Relaxed structures: Fd-3m Ge(110) on P-4m2 InGaAs2(100) [zincblende (110)]

1 cell of Ge(110) on 1 of InGaAs2(100), with [1-10] along [010]; the film is strained by +4.8% and +3.2% in the plane and −2.0% along its normal. The learned potential PET-MAD placed the film on the substrate, for up to three pairs of terminations. DFT then relaxed up to 6 Å on each side of the interface, with the rest of the substrate held and the rest of the film rigid, and the same atoms of each slab alone.

The interface (As12Ga6Ge22H2In6), relaxed in r2SCAN+rVV10:
48
Lattice="4.1287 0 0 0 5.929 0 0 0 60.48" pbc="T T F"
As 2.058 4.101 7.375
In 4.123 5.509 8.013
As 0 1.605 9.621
Ga 2.066 2.978 9.575
As 2.065 4.307 11.69
In 0.001 5.923 11.713
As 0 1.602 13.763
Ga 2.064 2.965 13.763
In 0 0 15.827
As 2.064 4.327 15.827
As 0 1.602 17.891
Ga 2.064 2.965 17.891
In 0 0 19.956
As 2.064 4.327 19.956
As 0 1.602 22.02
Ga 2.064 2.965 22.02
In 0 0 24.084
As 2.064 4.327 24.084
Ga 2.066 2.957 26.132
As 0.002 1.591 26.166
As 2.067 4.318 28.18
In 0.002 5.926 28.246
As 0.003 1.621 30.329
Ga 2.067 3.055 30.298
Ge 2.067 4.64 32.197
Ge 0.003 0.148 32.304
Ge 0.003 1.716 34.222
Ge 2.068 3.171 34.199
Ge 0.003 0.197 36.184
Ge 2.068 4.668 36.18
Ge 0.003 1.71 38.155
Ge 2.068 3.159 38.155
Ge 0.004 0.194 40.116
Ge 2.067 4.674 40.116
Ge 0.003 1.71 42.077
Ge 2.068 3.159 42.077
Ge 0.004 0.194 44.038
Ge 2.067 4.674 44.038
Ge 0.003 1.71 45.999
Ge 2.068 3.159 45.999
Ge 0.005 0.196 47.961
Ge 2.071 4.671 47.963
Ge 0.007 1.715 49.923
Ge 2.074 3.152 49.924
Ge 0.008 0.154 51.814
Ge 2.073 4.715 51.813
H 0.011 0.961 53.129
H 2.076 3.902 53.124

The strained slab of Fd-3m Ge(110) alone (Ge22H2), relaxed in r2SCAN+rVV10:
24
Lattice="4.1287 0 0 0 5.929 0 0 0 34.56" pbc="T T F"
Ge 2.062 4.588 6.786
Ge 4.127 5.77 7.522
Ge 4.128 1.813 8.902
Ge 2.064 3.22 8.89
Ge 0 0.195 10.86
Ge 2.065 4.675 10.878
Ge 0.002 1.718 12.845
Ge 2.067 3.167 12.845
Ge 0.003 0.203 14.806
Ge 2.067 4.683 14.806
Ge 0.002 1.718 16.768
Ge 2.067 3.167 16.768
Ge 0.003 0.203 18.729
Ge 2.067 4.683 18.729
Ge 0.002 1.718 20.69
Ge 2.067 3.167 20.69
Ge 0.004 0.204 22.652
Ge 2.07 4.68 22.654
Ge 0.007 1.724 24.613
Ge 2.073 3.16 24.614
Ge 0.008 0.162 26.505
Ge 2.073 4.724 26.504
H 0.01 0.969 27.82
H 2.075 3.911 27.815

The interface (As12Ga6Ge22H2In6), relaxed in r2SCAN+rVV10:
48
Lattice="4.1287 0 0 0 5.929 0 0 0 60.48" pbc="T T F"
As 4.125 1.472 7.259
Ga 2.061 2.571 8.027
In 0.001 0.029 9.493
As 2.063 4.346 9.688
As 0.002 1.565 11.664
Ga 2.066 2.944 11.729
In 0 0 13.765
As 2.064 4.327 13.765
As 0 1.602 15.829
Ga 2.064 2.965 15.829
In 0 0 17.894
As 2.064 4.327 17.894
As 0 1.602 19.958
Ga 2.064 2.965 19.958
In 0 0 22.022
As 2.064 4.327 22.022
As 0 1.602 24.087
Ga 2.064 2.965 24.087
As 2.065 4.334 26.147
In 0.001 0.002 26.152
As 0 1.597 28.218
Ga 2.065 2.957 28.2
As 2.064 4.377 30.24
In 4.128 0.077 30.354
Ge 4.128 1.708 32.393
Ge 2.063 3.122 32.375
Ge 2.063 4.717 34.297
Ge 4.127 0.233 34.355
Ge 4.126 1.737 36.31
Ge 2.062 3.194 36.276
Ge 4.126 0.223 38.266
Ge 2.061 4.703 38.266
Ge 4.125 1.738 40.227
Ge 2.062 3.187 40.227
Ge 4.126 0.223 42.188
Ge 2.061 4.703 42.188
Ge 4.125 1.738 44.149
Ge 2.062 3.187 44.149
Ge 4.126 0.223 46.111
Ge 2.061 4.703 46.11
Ge 0 1.735 48.074
Ge 2.063 3.189 48.072
Ge 0.003 0.216 50.035
Ge 2.065 4.708 50.034
Ge 0.003 1.78 51.924
Ge 2.067 3.147 51.925
H 0.006 0.966 53.235
H 2.069 3.954 53.24
